Relaxed point defects in YTa3N6 (P21/m)

Each is one defect in a periodic cell, named by the atoms that it adds and removes. Nearby atoms may have rearranged, and its site needn't be the most stable one. Unless it was free, the lattice is the bulk crystal's, which may come from another functional.

Hf in place of one Y atom (HfN48Ta24Y7, charge -1), loosely relaxed in r2SCAN:
80
Lattice="-5.8451 0 -8.4467 8.5313 -6.3016 0.0018 -8.5313 -6.3016 -0.0018" pbc="T T T"
Ta -8.584 -5.512 -8.353
Ta -8.583 -8.649 -8.348
Ta -0.03 -5.5 -8.332
Ta -8.578 -2.369 -8.339
N -7.082 -10.282 -8.095
N -7.174 -7.082 -8.146
N 1.443 -7.049 -8.092
N -7.169 -3.941 -8.143
N -10.585 -5.514 -7.566
N -2.07 -8.689 -7.535
N -2.011 -5.515 -7.511
N -2.071 -2.341 -7.538
Hf 2.629 -5.517 -6.866
Y -5.838 -8.676 -6.805
Y -5.872 -5.517 -6.809
Y -5.824 -2.354 -6.788
N -4.054 -10.283 -6.468
N -4.06 -0.726 -6.483
N -4.005 -7.075 -6.448
N -3.992 -3.945 -6.447
N -8.337 -8.653 -6.281
N 0.201 -8.645 -6.272
N -8.333 -5.497 -6.274
N 0.302 -5.49 -6.294
Ta -11.434 -5.531 -5.739
Ta -2.88 -5.547 -5.727
Ta -2.773 -8.677 -5.644
Ta -2.757 -2.401 -5.637
N -6.251 -10.254 -4.97
Ta -8.356 -7.011 -4.983
Ta 0.22 -6.991 -4.99
N 2.274 -7.008 -5.01
Ta -8.335 -3.866 -4.995
Ta 0.199 -3.862 -4.979
N -6.277 -7.072 -4.94
N -6.272 -3.926 -4.934
N -1.868 -10.238 -4.691
N -10.417 -7.088 -4.686
N -1.857 -7.1 -4.678
N -1.852 -3.941 -4.686
N -3.989 -8.66 -3.805
N -3.996 -5.512 -3.77
N 4.553 -5.503 -3.79
N -3.984 -2.374 -3.819
Ta -6.047 -8.75 -3.492
Ta 2.478 -8.778 -3.451
N 0.438 -8.666 -3.534
Ta -6.064 -5.62 -3.501
Ta 2.503 -5.576 -3.538
N -8.126 -5.534 -3.533
N 0.42 -5.535 -3.53
N 0.421 -2.392 -3.539
Ta -3.067 -7.053 -2.782
Ta 5.391 -7.069 -2.759
Ta -3.031 -10.217 -2.733
Ta -3.015 -3.92 -2.736
N -6.065 -7.103 -2.182
N 2.58 -7.104 -2.233
N -6.064 -3.972 -2.182
N 2.496 -3.95 -2.196
N -1.885 -11.819 -2.016
N -1.858 -8.69 -2.003
N -1.863 -5.516 -2.03
N -1.875 -2.361 -2.008
Y 0.007 -10.245 -1.664
Y -8.554 -7.088 -1.673
Y -0.002 -7.087 -1.678
Y 0.022 -3.939 -1.671
N -3.796 -10.234 -0.882
N -3.8 -7.102 -0.909
N 4.759 -7.093 -0.855
N -3.813 -3.924 -0.904
N 1.333 -8.638 -0.344
N -7.308 -5.507 -0.264
N 1.345 -5.532 -0.345
N 1.323 -2.377 -0.33
Ta 2.725 -10.241 -0.095
Ta -5.817 -7.119 -0.105
Ta 2.733 -7.097 -0.101
Ta 2.731 -3.942 -0.101

Hf in place of one Y atom (HfN48Ta24Y7, charge +1), loosely relaxed in HSE06:
80
Lattice="-5.8451 0 -8.4467 8.5313 -6.3016 0.0018 -8.5313 -6.3016 -0.0018" pbc="T T T"
Ta -8.615 -8.6 -8.362
Ta -8.582 -5.493 -8.364
Ta -0.054 -5.5 -8.35
Ta -8.61 -2.383 -8.356
N -7.169 -7.083 -8.059
N -7.167 -3.956 -8.057
N -7.056 -10.36 -7.975
N 1.465 -6.998 -7.994
N -2.079 -5.519 -7.651
N -2.084 -8.695 -7.594
N -10.608 -5.516 -7.65
N -2.085 -2.34 -7.59
Hf -5.74 -11.826 -6.975
Y -5.772 -8.678 -6.787
Y -5.735 -5.509 -6.808
Y -5.77 -2.346 -6.776
N -3.95 -10.282 -6.492
N -3.87 -7.072 -6.465
N -3.868 -3.945 -6.461
N -3.948 -0.729 -6.499
N -8.516 -8.649 -6.207
N 0.021 -8.638 -6.205
N -8.586 -5.49 -6.187
N -0.204 -5.49 -6.143
Ta -2.675 -8.662 -5.651
Ta -11.206 -5.522 -5.703
Ta -2.596 -5.524 -5.705
Ta -2.671 -2.392 -5.644
N 2.242 -6.945 -5.091
N -6.285 -10.244 -5.003
Ta -8.369 -7.001 -4.966
N -6.295 -7.043 -4.988
Ta 0.181 -7.001 -4.957
Ta -8.349 -3.85 -4.97
N -6.291 -3.914 -4.96
Ta 0.198 -3.851 -4.968
N -1.878 -10.224 -4.574
N -10.417 -7.092 -4.576
N -1.867 -7.107 -4.54
N -1.859 -3.912 -4.537
N -3.989 -8.663 -3.904
N -3.971 -5.516 -3.876
N 4.579 -5.513 -3.906
N -3.993 -2.392 -3.904
Ta 2.531 -5.603 -3.605
Ta -6.015 -8.754 -3.462
N 0.465 -8.671 -3.487
N -8.099 -5.554 -3.474
Ta -6.037 -5.625 -3.538
N 0.473 -5.562 -3.455
N 0.459 -2.416 -3.48
Ta 2.511 -8.796 -3.429
Ta -3.191 -7.066 -2.775
Ta -3.163 -3.937 -2.772
Ta -3.228 -10.237 -2.737
Ta 5.278 -7.074 -2.741
N -5.849 -7.101 -2.251
N 2.852 -7.103 -2.319
N 2.825 -3.959 -2.276
N -5.878 -3.987 -2.227
N -1.998 -11.827 -1.976
N -1.962 -8.689 -1.961
N -1.961 -5.526 -1.989
N -1.964 -2.361 -1.965
Y -0.082 -10.253 -1.658
Y -0.087 -7.095 -1.653
Y -0.088 -0.798 -1.664
Y -0.072 -3.95 -1.65
N -3.736 -10.223 -0.769
N -3.78 -7.102 -0.83
N 4.786 -7.109 -0.769
N -3.775 -3.926 -0.831
N 1.325 -8.633 -0.413
N 1.337 -5.516 -0.418
N 1.322 -2.38 -0.404
N -7.293 -5.519 -0.327
Ta 2.753 -10.246 -0.072
Ta -5.789 -7.132 -0.079
Ta 2.746 -7.108 -0.083
Ta 2.758 -3.961 -0.08

Hf in place of one Y atom (HfN48Ta24Y7, charge -1), relaxed in HSE06:
80
Lattice="-5.8451 0 -8.4467 8.5313 -6.3016 0.0018 -8.5313 -6.3016 -0.0018" pbc="T T T"
Ta -8.584 -8.651 -8.351
Ta -8.582 -5.516 -8.355
Ta -0.026 -5.502 -8.337
Ta -8.581 -2.37 -8.345
N -7.089 -10.278 -8.091
N -7.177 -7.083 -8.142
N 1.44 -7.049 -8.089
N -7.176 -3.941 -8.141
N -10.585 -5.515 -7.577
N -2.075 -8.689 -7.546
N -2.013 -5.515 -7.522
N -2.075 -2.342 -7.549
Hf 2.631 -5.511 -6.876
Y -5.831 -8.679 -6.804
Y -5.873 -5.514 -6.811
Y -5.82 -2.35 -6.791
N -4.044 -10.283 -6.47
N -4.051 -0.725 -6.483
N -3.996 -7.07 -6.45
N -3.985 -3.944 -6.449
N -8.344 -8.652 -6.279
N 0.194 -8.644 -6.274
N -8.33 -5.498 -6.272
N 0.301 -5.488 -6.297
Ta -11.428 -5.527 -5.747
Ta -2.874 -5.543 -5.736
Ta -2.754 -8.674 -5.644
Ta -2.739 -2.401 -5.638
N -6.253 -10.249 -4.967
Ta -8.353 -7.008 -4.986
Ta 0.225 -6.986 -4.996
N 2.27 -7.003 -5.009
Ta -8.33 -3.859 -5
Ta 0.205 -3.86 -4.983
N -6.282 -7.065 -4.937
N -6.278 -3.92 -4.931
N -1.87 -10.239 -4.69
N -10.423 -7.088 -4.684
N -1.863 -7.094 -4.677
N -1.854 -3.945 -4.686
N -3.983 -8.66 -3.81
N -3.994 -5.51 -3.769
N 4.557 -5.502 -3.79
N -3.977 -2.377 -3.821
Ta -6.05 -8.756 -3.488
N 0.445 -8.671 -3.537
Ta -6.069 -5.625 -3.497
Ta 2.505 -5.578 -3.539
N -8.121 -5.542 -3.536
N 0.428 -5.541 -3.534
N 0.428 -2.399 -3.539
Ta 2.478 -8.78 -3.449
Ta -3.085 -7.054 -2.773
Ta 5.378 -7.069 -2.752
Ta -3.044 -10.221 -2.724
Ta -3.028 -3.926 -2.728
N -6.059 -7.104 -2.182
N 2.597 -7.105 -2.236
N -6.065 -3.97 -2.184
N 2.5 -3.952 -2.195
N -1.892 -11.82 -2.012
N -1.871 -8.691 -2.001
N -1.874 -5.518 -2.027
N -1.889 -2.364 -2.008
Y 0.001 -10.245 -1.665
Y -8.558 -7.093 -1.669
Y -0.007 -7.09 -1.678
Y 0.019 -3.941 -1.67
N -3.795 -10.232 -0.868
N -3.799 -7.102 -0.894
N -3.81 -3.926 -0.888
N 4.759 -7.093 -0.845
N 1.347 -5.532 -0.351
N 1.338 -8.638 -0.349
N -7.307 -5.507 -0.269
N 1.329 -2.376 -0.336
Ta 2.723 -10.24 -0.088
Ta -5.817 -7.116 -0.097
Ta 2.732 -7.091 -0.098
Ta 2.731 -3.944 -0.095

Hf in place of one Y atom (HfN48Ta24Y7, atomic moments summing to 0.7 μB), relaxed in HSE06:
80
Lattice="-5.8451 0 -8.4467 8.5313 -6.3016 0.0018 -8.5313 -6.3016 -0.0018" pbc="T T T"
Ta -8.597 -8.627 -8.359
Ta -8.586 -5.502 -8.362
Ta -0.044 -5.498 -8.34
Ta -8.587 -2.371 -8.348
N -7.077 -10.294 -8.08
N -7.177 -7.091 -8.135
N 1.449 -7.039 -8.08
N -7.172 -3.941 -8.135
N -10.582 -5.515 -7.584
N -2.084 -2.336 -7.554
N -2.078 -8.689 -7.55
N -2.021 -5.512 -7.533
Hf 2.629 -5.518 -6.895
Y -5.817 -8.671 -6.805
Y -5.87 -5.51 -6.816
Y -5.81 -2.35 -6.789
N -4.036 -10.285 -6.476
N -3.987 -7.066 -6.451
N -4.049 -0.71 -6.491
N -3.975 -3.945 -6.447
N -8.381 -8.652 -6.273
N 0.171 -8.638 -6.266
N -8.349 -5.49 -6.269
N 0.258 -5.489 -6.281
Ta -11.422 -5.535 -5.748
Ta -2.869 -5.542 -5.732
Ta -2.733 -8.675 -5.631
Ta -2.719 -2.408 -5.626
N -6.259 -10.24 -4.981
N -6.288 -7.057 -4.951
Ta -8.356 -6.979 -4.99
Ta 0.221 -6.977 -4.994
N 2.272 -6.986 -5.026
Ta -8.335 -3.843 -4.997
Ta 0.21 -3.838 -4.993
N -6.276 -3.914 -4.936
N -1.869 -10.232 -4.676
N -10.425 -7.085 -4.675
N -1.864 -7.088 -4.669
N -1.852 -3.945 -4.669
N -3.979 -8.661 -3.828
N -3.996 -5.514 -3.778
N 4.558 -5.501 -3.808
N -3.976 -2.385 -3.834
Ta -6.046 -8.768 -3.484
N 0.448 -8.673 -3.526
Ta -6.061 -5.636 -3.499
N 0.438 -5.555 -3.519
Ta 2.509 -5.606 -3.534
N -8.125 -5.548 -3.529
N 0.432 -2.411 -3.528
Ta 2.483 -8.806 -3.443
Ta -3.096 -7.05 -2.774
Ta 5.361 -7.059 -2.753
Ta -3.076 -10.219 -2.727
Ta -3.041 -3.918 -2.735
N -6.032 -7.109 -2.195
N 2.651 -7.107 -2.248
N -6.046 -3.98 -2.185
N 2.559 -3.95 -2.212
N -1.914 -11.823 -2.015
N -1.887 -8.693 -2.001
N -1.885 -5.521 -2.024
N -1.898 -2.368 -2.002
Y -0.008 -10.251 -1.663
Y -8.568 -7.095 -1.67
Y -0.018 -7.096 -1.673
Y 0.012 -3.945 -1.667
N -3.802 -7.103 -0.888
N -3.809 -3.925 -0.882
N -3.784 -10.235 -0.844
N 4.766 -7.095 -0.828
N 1.339 -8.632 -0.36
N 1.348 -5.526 -0.363
N -7.309 -5.51 -0.278
N 1.329 -2.381 -0.344
Ta 2.728 -10.251 -0.08
Ta -5.817 -7.12 -0.095
Ta 2.737 -7.105 -0.088
Ta 2.738 -3.954 -0.084

Te in place of one Ta atom (N48Ta23TeY8, charge +1), loosely relaxed in r2SCAN:
80
Lattice="-5.8451 0 -8.4467 8.5313 -6.3016 0.0018 -8.5313 -6.3016 -0.0018" pbc="T T T"
Ta -8.584 -8.634 -8.355
Ta -0.075 -5.492 -8.365
Ta -8.582 -2.354 -8.355
Ta -8.573 -5.497 -8.308
N -7.156 -10.253 -8.074
N -7.145 -7.131 -8.084
N 1.372 -7.097 -8.069
N -7.145 -3.907 -8.088
N -10.598 -8.652 -7.601
N -2.07 -8.678 -7.607
N -2.077 -5.515 -7.619
N -10.564 -5.501 -7.482
Y -5.762 -8.674 -6.793
Y -5.776 -5.513 -6.776
Y 2.681 -5.515 -6.831
Y -5.762 -2.351 -6.797
N -3.944 -10.244 -6.5
N -3.881 -7.088 -6.461
N -3.886 -3.928 -6.466
N -3.944 -0.773 -6.504
N -8.539 -8.655 -6.191
N -0.032 -8.645 -6.183
N -8.307 -5.497 -6.228
N -0.026 -5.497 -6.187
Ta -2.602 -8.625 -5.674
Ta -2.648 -5.521 -5.695
Ta -2.616 -2.416 -5.673
Te -2.89 -11.816 -5.634
N -6.292 -10.228 -4.981
N -6.265 -7.084 -4.973
N 2.236 -7.053 -4.978
Ta -8.327 -7 -4.982
Ta 0.193 -7.025 -4.965
Ta -8.333 -3.885 -4.972
N -6.268 -3.896 -4.988
Ta 0.195 -3.856 -4.949
N -10.405 -7.02 -4.655
N -1.871 -10.303 -4.641
N -1.862 -7.084 -4.547
N -1.863 -3.933 -4.545
N -3.968 -8.682 -3.914
N -3.981 -5.522 -3.917
N 4.538 -5.52 -3.905
N -3.974 -2.361 -3.916
Ta -6.013 -8.734 -3.514
N 0.442 -8.714 -3.467
Ta 2.513 -8.738 -3.511
Ta -6.013 -5.589 -3.489
Ta 2.473 -5.581 -3.471
N -8.083 -5.544 -3.483
N 0.44 -5.547 -3.46
N 0.443 -2.387 -3.464
Ta -3.224 -7.065 -2.751
Ta -3.235 -3.942 -2.76
Ta -3.219 -10.205 -2.709
Ta 5.307 -7.106 -2.705
N -5.762 -7.114 -2.279
N 2.759 -7.111 -2.267
N -5.756 -3.954 -2.283
N 2.757 -3.952 -2.269
N -1.984 -11.827 -1.99
N -1.975 -8.69 -2.004
N -1.969 -5.528 -1.993
N -1.985 -2.352 -2.01
Y -0.077 -10.251 -1.669
Y -8.611 -7.094 -1.673
Y -0.092 -7.102 -1.662
Y -0.098 -3.942 -1.663
N -3.778 -7.06 -0.802
N 4.743 -7.094 -0.797
N -3.773 -3.972 -0.808
N 4.742 -3.932 -0.8
N 1.34 -8.68 -0.396
N -7.176 -5.509 -0.433
N 1.318 -5.508 -0.411
N 1.34 -2.342 -0.4
Ta 2.755 -10.261 -0.096
Ta -5.784 -7.115 -0.092
Ta 2.736 -7.113 -0.081
Ta 2.733 -3.96 -0.083

Te in place of one Ta atom (N48Ta23TeY8, charge -1), loosely relaxed in r2SCAN:
80
Lattice="-5.8451 0 -8.4467 8.5313 -6.3016 0.0018 -8.5313 -6.3016 -0.0018" pbc="T T T"
Ta -8.57 -8.651 -8.381
Ta -8.591 -5.506 -8.358
Ta -0.07 -5.499 -8.397
Ta -8.575 -2.354 -8.376
N -7.155 -10.238 -8.077
N -7.162 -7.118 -8.07
N 1.381 -7.115 -8.068
N -7.159 -3.938 -8.078
N -10.605 -5.524 -7.672
N -10.586 -8.684 -7.639
N -2.059 -8.666 -7.627
N -2.051 -5.524 -7.612
Y -5.757 -8.661 -6.791
Y -5.814 -5.512 -6.788
Y 2.663 -5.514 -6.832
Y -5.766 -2.368 -6.797
N -3.927 -10.178 -6.506
N -3.907 -7.07 -6.452
N -3.921 -0.855 -6.508
N -3.901 -3.949 -6.448
N -8.562 -8.665 -6.203
N -0.021 -8.647 -6.203
N -8.412 -5.501 -6.237
N 0.07 -5.506 -6.225
Ta -2.605 -8.655 -5.674
Te -11.415 -5.525 -5.706
Ta -2.712 -5.528 -5.73
Ta -2.595 -2.398 -5.693
N -6.271 -10.209 -4.979
N -6.283 -7.069 -4.97
Ta -8.36 -7.015 -4.98
Ta 0.196 -7.017 -4.969
N 2.265 -7.05 -4.967
Ta -8.354 -3.88 -4.978
N -6.276 -3.897 -4.978
Ta 0.191 -3.873 -4.957
N -1.85 -7.056 -4.58
N -1.85 -3.975 -4.568
N -1.817 -10.114 -4.487
N -10.347 -7.226 -4.497
N -3.973 -8.66 -3.851
N -3.99 -5.526 -3.837
N 4.555 -5.521 -3.769
N -3.974 -2.379 -3.839
Ta -6.034 -8.784 -3.494
Ta 2.489 -8.778 -3.49
N 0.45 -8.684 -3.484
Ta -6.039 -5.63 -3.493
Ta 2.493 -5.631 -3.465
N -8.102 -5.544 -3.508
N 0.439 -5.544 -3.49
N 0.448 -2.414 -3.482
Ta -3.105 -10.203 -2.783
Ta -3.112 -7.064 -2.759
Ta 5.462 -7.105 -2.77
Ta -3.145 -3.933 -2.78
N -5.935 -7.119 -2.239
N 2.582 -7.12 -2.224
N -5.912 -3.971 -2.244
N 2.608 -3.964 -2.231
N -1.881 -11.835 -1.966
N -1.902 -8.668 -1.979
N -1.906 -5.536 -1.983
N -1.899 -2.39 -1.977
Y -0.038 -10.247 -1.666
Y -8.561 -7.1 -1.659
Y -0.034 -7.103 -1.656
Y -0.048 -3.945 -1.656
N -3.781 -7.106 -0.875
N 4.755 -7.095 -0.865
N 4.751 -3.956 -0.863
N -3.773 -3.941 -0.869
N 1.31 -8.66 -0.365
N -7.241 -5.514 -0.372
N 1.303 -5.514 -0.359
N 1.313 -2.381 -0.367
Ta 2.744 -10.267 -0.112
Ta -5.785 -7.125 -0.11
Ta 2.742 -7.122 -0.093
Ta 2.735 -3.972 -0.099

Te in place of one Ta atom (N48Ta23TeY8, atomic moments summing to 0.8 μB), loosely relaxed in r2SCAN:
80
Lattice="-5.8451 0 -8.4467 8.5313 -6.3016 0.0018 -8.5313 -6.3016 -0.0018" pbc="T T T"
Ta -8.568 -8.645 -8.374
Ta -0.066 -5.499 -8.383
Ta -8.571 -2.355 -8.371
Ta -8.582 -5.503 -8.338
N -7.159 -10.246 -8.081
N -7.158 -7.128 -8.082
N 1.375 -7.111 -8.075
N -7.156 -3.925 -8.09
N -10.583 -8.68 -7.627
N -2.054 -8.666 -7.623
N -10.579 -5.517 -7.555
N -2.056 -5.523 -7.612
Y -5.766 -8.666 -6.79
Y -5.803 -5.512 -6.78
Y 2.67 -5.514 -6.824
Y -5.771 -2.362 -6.794
N -3.936 -10.191 -6.499
N -3.903 -7.079 -6.452
N -3.933 -0.837 -6.503
N -3.898 -3.944 -6.45
N -8.544 -8.662 -6.206
N -0.009 -8.648 -6.206
N -8.345 -5.503 -6.24
N 0.056 -5.503 -6.22
Ta -2.615 -8.649 -5.695
Ta -2.701 -5.533 -5.723
Ta -2.617 -2.412 -5.707
Te -2.897 -11.829 -5.639
N -6.278 -10.213 -4.977
N -6.27 -7.074 -4.965
Ta -8.338 -7.009 -4.988
Ta 0.195 -7.021 -4.978
N 2.256 -7.05 -4.966
Ta -8.339 -3.879 -4.979
N -6.269 -3.892 -4.981
Ta 0.192 -3.863 -4.958
N -1.854 -10.242 -4.597
N -10.386 -7.095 -4.606
N -1.852 -7.074 -4.58
N -1.859 -3.956 -4.569
N -3.966 -8.672 -3.852
N -3.983 -5.529 -3.846
N 4.551 -5.524 -3.811
N -3.97 -2.369 -3.846
Ta -6.027 -8.776 -3.5
Ta 2.497 -8.776 -3.497
N 0.439 -8.709 -3.486
Ta -6.033 -5.629 -3.476
Ta 2.475 -5.624 -3.463
N -8.094 -5.546 -3.506
N 0.433 -5.547 -3.488
N 0.439 -2.402 -3.484
Ta -3.123 -7.063 -2.759
Ta -3.167 -3.937 -2.78
Ta -3.126 -10.201 -2.744
Ta 5.435 -7.107 -2.731
N -5.923 -7.123 -2.238
N 2.592 -7.122 -2.227
N -5.89 -3.967 -2.246
N 2.626 -3.963 -2.236
N -1.901 -11.835 -1.977
N -1.908 -8.686 -1.997
N -1.91 -5.538 -1.987
N -1.912 -2.372 -2
Y -0.033 -10.255 -1.662
Y -8.554 -7.099 -1.664
Y -0.041 -7.105 -1.661
Y -0.058 -3.949 -1.662
N -3.784 -7.086 -0.859
N 4.742 -7.095 -0.857
N -3.774 -3.961 -0.855
N 4.743 -3.953 -0.853
N 1.322 -8.674 -0.36
N -7.209 -5.515 -0.373
N 1.308 -5.513 -0.364
N 1.324 -2.37 -0.362
Ta 2.751 -10.27 -0.093
Ta -5.783 -7.122 -0.093
Ta 2.735 -7.121 -0.098
Ta 2.729 -3.97 -0.1

Te in place of one Ta atom (N48Ta23TeY8, charge +1), relaxed in HSE06:
80
Lattice="-5.8451 0 -8.4467 8.5313 -6.3016 0.0018 -8.5313 -6.3016 -0.0018" pbc="T T T"
Ta -8.587 -8.633 -8.354
Ta -0.077 -5.494 -8.363
Ta -8.587 -2.357 -8.355
Ta -8.576 -5.498 -8.306
N -7.165 -10.251 -8.07
N -7.149 -7.13 -8.078
N 1.365 -7.099 -8.065
N -7.15 -3.905 -8.083
N -10.597 -8.654 -7.605
N -2.069 -8.677 -7.611
N -2.074 -5.515 -7.621
N -10.563 -5.502 -7.478
Y -5.754 -8.672 -6.798
Y -5.771 -5.51 -6.78
Y 2.69 -5.513 -6.834
Y -5.753 -2.355 -6.801
N -3.936 -10.244 -6.505
N -3.872 -7.085 -6.467
N -3.875 -3.932 -6.47
N -3.938 -0.776 -6.509
N -8.556 -8.654 -6.184
N -0.051 -8.642 -6.175
N -8.313 -5.496 -6.223
N -0.035 -5.494 -6.181
Ta -2.594 -8.621 -5.676
Ta -2.64 -5.52 -5.697
Ta -2.608 -2.415 -5.674
Te -2.904 -11.815 -5.629
N -6.301 -10.22 -4.981
N -6.262 -7.08 -4.974
N 2.227 -7.055 -4.98
Ta -8.317 -6.992 -4.986
Ta 0.191 -7.016 -4.965
Ta -8.325 -3.879 -4.973
N -6.267 -3.893 -4.988
Ta 0.192 -3.848 -4.948
N -1.872 -10.309 -4.65
N -10.403 -7.014 -4.665
N -1.866 -7.083 -4.552
N -1.868 -3.932 -4.55
N -3.964 -8.68 -3.915
N -3.977 -5.523 -3.918
N 4.529 -5.519 -3.905
N -3.97 -2.362 -3.917
Ta -6.009 -8.739 -3.513
N 0.452 -8.719 -3.464
Ta 2.517 -8.743 -3.512
Ta -6.007 -5.595 -3.49
N 0.443 -5.551 -3.459
Ta 2.47 -5.586 -3.475
N -8.071 -5.549 -3.481
N 0.452 -2.395 -3.461
Ta -3.248 -3.945 -2.758
Ta -3.232 -10.205 -2.707
Ta -3.235 -7.067 -2.749
Ta 5.296 -7.108 -2.704
N -5.739 -7.115 -2.287
N 2.778 -7.11 -2.275
N -5.731 -3.955 -2.293
N 2.78 -3.957 -2.277
N -2.004 -11.825 -1.987
N -1.993 -8.689 -2.001
N -1.985 -5.526 -1.987
N -2.002 -2.352 -2.007
Y -0.087 -10.25 -1.664
Y -0.102 -7.102 -1.658
Y -0.108 -3.945 -1.657
Y -0.09 -0.796 -1.669
N -3.779 -7.057 -0.796
N 4.742 -7.095 -0.792
N -3.773 -3.974 -0.802
N 4.741 -3.931 -0.793
N 1.348 -8.68 -0.402
N -7.169 -5.51 -0.443
N 1.325 -5.508 -0.413
N 1.349 -2.342 -0.405
Ta 2.757 -10.261 -0.093
Ta -5.78 -7.115 -0.087
Ta 2.739 -7.112 -0.078
Ta 2.736 -3.96 -0.077

Te in place of one Ta atom (N48Ta23TeY8, atomic moments summing to 0.7 μB), relaxed in HSE06:
80
Lattice="-5.8451 0 -8.4467 8.5313 -6.3016 0.0018 -8.5313 -6.3016 -0.0018" pbc="T T T"
Ta -8.57 -8.644 -8.375
Ta -0.068 -5.5 -8.383
Ta -8.574 -2.357 -8.372
Ta -8.583 -5.504 -8.339
N -7.167 -10.244 -8.078
N -7.161 -7.127 -8.078
N 1.368 -7.112 -8.071
N -7.162 -3.925 -8.086
N -10.581 -8.682 -7.63
N -2.053 -8.665 -7.626
N -10.579 -5.519 -7.555
N -2.053 -5.523 -7.617
Y -5.757 -8.664 -6.793
Y -5.797 -5.509 -6.785
Y 2.677 -5.512 -6.828
Y -5.762 -2.365 -6.797
N -3.924 -10.192 -6.499
N -3.889 -7.074 -6.455
N -3.883 -3.949 -6.451
N -3.923 -0.84 -6.502
N -8.555 -8.658 -6.201
N -0.022 -8.647 -6.199
N -8.352 -5.501 -6.237
N 0.047 -5.501 -6.215
Ta -2.604 -8.648 -5.696
Ta -2.683 -5.532 -5.726
Ta -2.605 -2.41 -5.707
Te -2.896 -11.83 -5.633
N -6.284 -10.207 -4.979
N -6.265 -7.069 -4.967
Ta -8.326 -6.998 -4.99
Ta 0.195 -7.01 -4.979
N 2.249 -7.049 -4.97
Ta -8.331 -3.873 -4.979
N -6.267 -3.889 -4.982
Ta 0.192 -3.855 -4.957
N -1.854 -10.245 -4.598
N -10.382 -7.092 -4.608
N -1.854 -7.076 -4.58
N -1.861 -3.954 -4.57
N -3.965 -8.672 -3.853
N -3.981 -5.53 -3.848
N 4.546 -5.524 -3.813
N -3.968 -2.371 -3.846
Ta -6.029 -8.782 -3.498
Ta 2.496 -8.782 -3.496
N 0.444 -8.715 -3.484
Ta -6.032 -5.636 -3.476
N 0.433 -5.55 -3.487
Ta 2.469 -5.63 -3.464
N -8.086 -5.55 -3.501
N 0.443 -2.408 -3.482
Ta -3.139 -7.063 -2.759
Ta -3.184 -3.94 -2.782
Ta -3.144 -10.201 -2.745
Ta 5.418 -7.108 -2.73
N -5.875 -3.97 -2.251
N -5.914 -7.125 -2.241
N 2.597 -7.121 -2.231
N 2.635 -3.967 -2.24
N -1.917 -11.836 -1.98
N -1.923 -8.685 -1.998
N -1.925 -5.54 -1.986
N -1.927 -2.37 -2
Y -0.042 -10.254 -1.658
Y -8.559 -7.103 -1.661
Y -0.047 -7.106 -1.661
Y -0.068 -3.949 -1.66
N -3.784 -7.084 -0.852
N 4.742 -7.095 -0.851
N -3.773 -3.964 -0.85
N 4.743 -3.953 -0.847
N 1.33 -8.674 -0.366
N -7.205 -5.515 -0.379
N 1.314 -5.513 -0.369
N 1.331 -2.371 -0.367
Ta 2.755 -10.271 -0.089
Ta -5.78 -7.12 -0.088
Ta 2.739 -7.119 -0.097
Ta 2.733 -3.97 -0.098

Te in place of one Ta atom (N48Ta23TeY8, charge -1), loosely relaxed in HSE06:
80
Lattice="-5.8451 0 -8.4467 8.5313 -6.3016 0.0018 -8.5313 -6.3016 -0.0018" pbc="T T T"
Ta -8.57 -8.651 -8.381
Ta -8.595 -5.506 -8.361
Ta -0.07 -5.502 -8.401
Ta -8.578 -2.356 -8.379
N -7.162 -10.235 -8.073
N -7.167 -7.115 -8.064
N 1.375 -7.119 -8.066
N -7.166 -3.94 -8.071
N -10.606 -5.526 -7.686
N -10.584 -8.684 -7.64
N -2.058 -8.667 -7.631
N -2.048 -5.524 -7.617
Y -5.749 -8.657 -6.795
Y -5.81 -5.508 -6.791
Y 2.664 -5.511 -6.837
Y -5.755 -2.371 -6.797
N -3.915 -10.178 -6.508
N -3.894 -7.067 -6.456
N -3.907 -0.854 -6.508
N -3.885 -3.956 -6.448
N -8.58 -8.662 -6.195
N -0.037 -8.645 -6.196
N -8.427 -5.501 -6.23
N 0.066 -5.504 -6.223
Ta -2.59 -8.651 -5.673
Te -11.41 -5.522 -5.714
Ta -2.7 -5.527 -5.735
Ta -2.582 -2.394 -5.689
N -6.277 -10.203 -4.981
N -6.281 -7.064 -4.971
Ta -8.351 -7.007 -4.976
Ta 0.198 -7.006 -4.972
N 2.26 -7.048 -4.97
Ta -8.352 -3.872 -4.977
N -6.279 -3.891 -4.979
Ta 0.192 -3.868 -4.957
N -1.849 -7.055 -4.58
N -1.852 -3.976 -4.568
N -1.819 -10.106 -4.481
N -10.344 -7.231 -4.491
N -3.972 -8.657 -3.85
N -3.989 -5.527 -3.835
N 4.558 -5.518 -3.777
N -3.972 -2.384 -3.835
Ta -6.037 -8.792 -3.492
Ta 2.486 -8.786 -3.489
N 0.453 -8.688 -3.482
Ta -6.041 -5.641 -3.489
Ta 2.49 -5.639 -3.465
N -8.097 -5.547 -3.504
N 0.442 -5.548 -3.49
N 0.451 -2.422 -3.48
Ta -3.12 -10.198 -2.784
Ta -3.124 -7.062 -2.76
Ta 5.449 -7.106 -2.776
Ta -3.159 -3.935 -2.781
N -5.935 -7.122 -2.241
N 2.586 -7.121 -2.226
N -5.91 -3.974 -2.247
N 2.616 -3.968 -2.233
N -1.894 -11.837 -1.972
N -1.912 -8.662 -1.979
N -1.916 -5.54 -1.981
N -1.911 -2.392 -1.976
Y -0.046 -10.247 -1.66
Y -8.563 -7.103 -1.655
Y -0.037 -7.102 -1.654
Y -0.056 -3.947 -1.655
N -3.78 -7.108 -0.871
N 4.757 -7.097 -0.86
N 4.754 -3.955 -0.856
N -3.772 -3.942 -0.866
N 1.316 -8.658 -0.369
N -7.241 -5.516 -0.374
N 1.312 -5.513 -0.363
N 1.319 -2.385 -0.369
Ta 2.749 -10.27 -0.112
Ta -5.781 -7.123 -0.109
Ta 2.749 -7.121 -0.095
Ta 2.741 -3.97 -0.098
